Relaxed structures: P63mc ZnO(11-20) on Cmcm InVO4(011)

2 cells of ZnO(11-20) on 1 of InVO4(011), with [1-100] along [100]; the film is strained by +3.2% and +2.7% in the plane and −3.0% along its normal. The learned potential PET-MAD placed the film on the substrate, for up to three pairs of terminations. DFT then relaxed up to 6 Å on each side of the interface, with the rest of the substrate held and the rest of the film rigid, and the same atoms of each slab alone.

The strained slab of P63mc ZnO(11-20) alone (56 O and 56 Zn atoms), relaxed in r2SCAN+rVV10:
112
Lattice="5.7511 0 0 0 10.7321 0 0 0 33.6" pbc="T T F"
O 0.541 1.368 6.66
O 2.422 4.051 6.658
O 0.541 6.734 6.659
O 2.422 9.417 6.659
Zn 2.189 2.221 6.9
Zn 0.774 4.903 6.902
Zn 2.189 7.587 6.899
Zn 0.774 10.27 6.902
Zn 5.257 2.083 8.135
Zn 3.457 4.766 8.133
Zn 5.257 7.449 8.135
Zn 3.457 10.132 8.133
O 3.409 1.395 8.185
O 5.304 4.077 8.186
O 3.409 6.761 8.185
O 5.305 9.444 8.186
O 0.544 1.401 9.747
O 2.42 4.084 9.747
O 0.544 6.767 9.747
O 2.419 9.451 9.747
Zn 2.408 2.085 9.786
Zn 0.556 4.768 9.786
Zn 2.408 7.451 9.786
Zn 0.555 10.134 9.786
O 3.434 1.393 11.322
Zn 5.295 2.076 11.312
O 5.279 4.076 11.321
Zn 3.418 4.76 11.311
O 3.434 6.759 11.322
Zn 5.295 7.443 11.312
O 5.28 9.442 11.322
Zn 3.418 10.126 11.311
O 0.554 1.397 12.879
Zn 2.42 2.078 12.879
O 2.409 4.079 12.877
Zn 0.54 4.761 12.878
O 0.554 6.763 12.879
Zn 2.42 7.444 12.879
O 2.409 9.445 12.877
Zn 0.54 10.127 12.878
O 3.43 1.397 14.447
Zn 5.295 2.078 14.447
O 5.285 4.079 14.445
Zn 3.416 4.761 14.445
O 3.43 6.763 14.447
Zn 5.295 7.444 14.447
O 5.285 9.445 14.445
Zn 3.416 10.127 14.445
O 0.554 1.397 16.014
Zn 2.42 2.078 16.014
O 2.409 4.079 16.012
Zn 0.54 4.761 16.013
O 0.554 6.763 16.014
Zn 2.42 7.444 16.014
O 2.409 9.445 16.012
Zn 0.54 10.127 16.013
O 3.43 1.397 17.582
Zn 5.295 2.078 17.582
O 5.285 4.079 17.58
Zn 3.416 4.761 17.581
O 3.43 6.763 17.582
Zn 5.295 7.444 17.582
O 5.285 9.445 17.58
Zn 3.416 10.127 17.581
O 0.554 1.397 19.149
Zn 2.42 2.078 19.149
O 2.409 4.079 19.147
Zn 0.54 4.761 19.148
O 0.554 6.763 19.149
Zn 2.42 7.444 19.149
O 2.409 9.445 19.147
Zn 0.54 10.127 19.148
O 3.43 1.397 20.717
Zn 5.295 2.078 20.717
O 5.285 4.079 20.715
Zn 3.416 4.761 20.716
O 3.43 6.763 20.717
Zn 5.295 7.444 20.717
O 5.285 9.445 20.715
Zn 3.416 10.127 20.716
O 0.554 1.397 22.284
Zn 2.42 2.078 22.284
O 2.409 4.079 22.283
Zn 0.54 4.761 22.283
O 0.554 6.763 22.284
Zn 2.42 7.444 22.284
O 2.409 9.445 22.283
Zn 0.54 10.127 22.283
Zn 5.281 2.092 23.818
Zn 3.432 4.776 23.816
Zn 5.281 7.458 23.818
Zn 3.432 10.142 23.816
O 3.418 1.407 23.852
O 5.295 4.089 23.852
O 3.418 6.773 23.852
O 5.295 9.455 23.852
O 0.533 1.398 25.418
O 2.43 4.08 25.416
O 0.533 6.764 25.418
O 2.43 9.447 25.416
Zn 2.38 2.088 25.466
Zn 0.583 4.771 25.466
Zn 2.38 7.454 25.466
Zn 0.583 10.137 25.466
Zn 5.063 2.226 26.702
Zn 3.651 4.909 26.698
Zn 5.063 7.591 26.702
Zn 3.651 10.275 26.698
O 3.416 1.373 26.942
O 5.297 4.055 26.941
O 3.416 6.739 26.942
O 5.297 9.421 26.941
